Relaxed crystal structures

FeSb2 (Pnnm), relaxed in PBE:
{"group": "Pnnm", "cell": {"a": 5.838, "b": 6.54, "c": 3.197}, "sites": [["Fe", "2a", 0, 0, 0], ["Sb", "4g", 0.1905, 0.3541, 0]]}

HfFeSb (Pnma), relaxed in PBE:
{"group": "Pnma", "cell": {"a": 6.781, "b": 4.311, "c": 7.387}, "sites": [["Hf", "4c", -0.0021, 0.25, 0.7211], ["Fe", "4c", 0.1425, 0.25, 0.0712], ["Sb", "4c", 0.7642, 0.25, 0.0968]]}

Fe5Sb4 (P63/mmc), relaxed in PBE:
{"group": "P6_3/mmc", "cell": {"a": 8.238, "c": 5.117}, "sites": [["Fe", "2a", 0, 0, 0], ["Fe", "6g", 0.5, 0, 0], ["Fe", "2c", "1/3", "2/3", 0.25], ["Sb", "2d", "1/3", "2/3", 0.75], ["Sb", "6h", 0.1576, 0.3152, 0.25]]}

FeIr2Sb2 (P-6m2), relaxed in PBE:
{"group": "P-6m2", "cell": {"a": 4.283, "c": 5.545}, "sites": [["Ir", "2g", 0, 0, 0.2525], ["Sb", "1c", "1/3", "2/3", 0], ["Sb", "1f", "2/3", "1/3", 0.5], ["Fe", "1e", "2/3", "1/3", 0]]}

Ta3Fe2OsSb3 (Imm2), relaxed in PBE:
{"group": "Imm2", "cell": {"a": 4.279, "b": 12.819, "c": 6.071}, "sites": [["Os", "2a", 0, 0, 0], ["Fe", "4d", 0, 0.3318, 0.0008], ["Ta", "4d", 0, 0.1697, 0.2534], ["Ta", "2b", 0, 0.5, 0.2441], ["Sb", "4d", 0, 0.1711, 0.7428], ["Sb", "2b", 0, 0.5, 0.7658]]}

VFeSb (P-3m1), relaxed in PBE:
{"group": "P-3m1", "cell": {"a": 4.274, "c": 5.832}, "sites": [["V", "1a", 0, 0, 0], ["V", "1b", 0, 0, 0.5], ["Fe", "2d", "1/3", "2/3", 0.1579], ["Sb", "2d", "1/3", "2/3", 0.7225]]}

VFeSb (P-3m1), no spin, relaxed in PBE:
{"group": "P-3m1", "cell": {"a": 4.233, "c": 5.765}, "sites": [["V", "1a", 0, 0, 0], ["V", "1b", 0, 0, 0.5], ["Fe", "2d", "1/3", "2/3", 0.143], ["Sb", "2d", "1/3", "2/3", 0.7089]]}

SmFeSb2 (P4/nmm), relaxed in PBE:
{"group": "P4/nmm", "origin": 2, "cell": {"a": 4.299, "c": 10.171}, "sites": [["Sm", "2c", 0.25, 0.25, 0.2457], ["Fe", "2b", 0.75, 0.25, 0.5], ["Sb", "2a", 0.75, 0.25, 0], ["Sb", "2c", 0.25, 0.25, 0.6477]]}

Ta5Fe3Os2Sb5 (Imm2), relaxed in PBE:
{"group": "Imm2", "cell": {"a": 4.288, "b": 21.418, "c": 6.1}, "sites": [["Fe", "2a", 0, 0, 0], ["Fe", "4d", 0, 0.2012, 0.0003], ["Os", "4d", 0, 0.3992, -0.0003], ["Ta", "4d", 0, 0.101, 0.2434], ["Ta", "4d", 0, 0.298, 0.253], ["Ta", "2b", 0, 0.5, 0.2564], ["Sb", "4d", 0, 0.1006, 0.7649], ["Sb", "4d", 0, 0.2971, 0.7415], ["Sb", "2b", 0, 0.5, 0.7368]]}

Ta5Fe3Ir2Sb5 (Imm2), relaxed in PBE:
{"group": "Imm2", "cell": {"a": 4.287, "b": 21.414, "c": 6.121}, "sites": [["Fe", "2a", 0, 0, 0], ["Fe", "4d", 0, 0.2013, 0.0035], ["Ir", "4d", 0, 0.3994, -0.001], ["Ta", "4d", 0, 0.1013, 0.2429], ["Ta", "4d", 0, 0.298, 0.2551], ["Ta", "2b", 0, 0.5, 0.2576], ["Sb", "4d", 0, 0.1007, 0.7704], ["Sb", "4d", 0, 0.2959, 0.741], ["Sb", "2b", 0, 0.5, 0.7316]]}
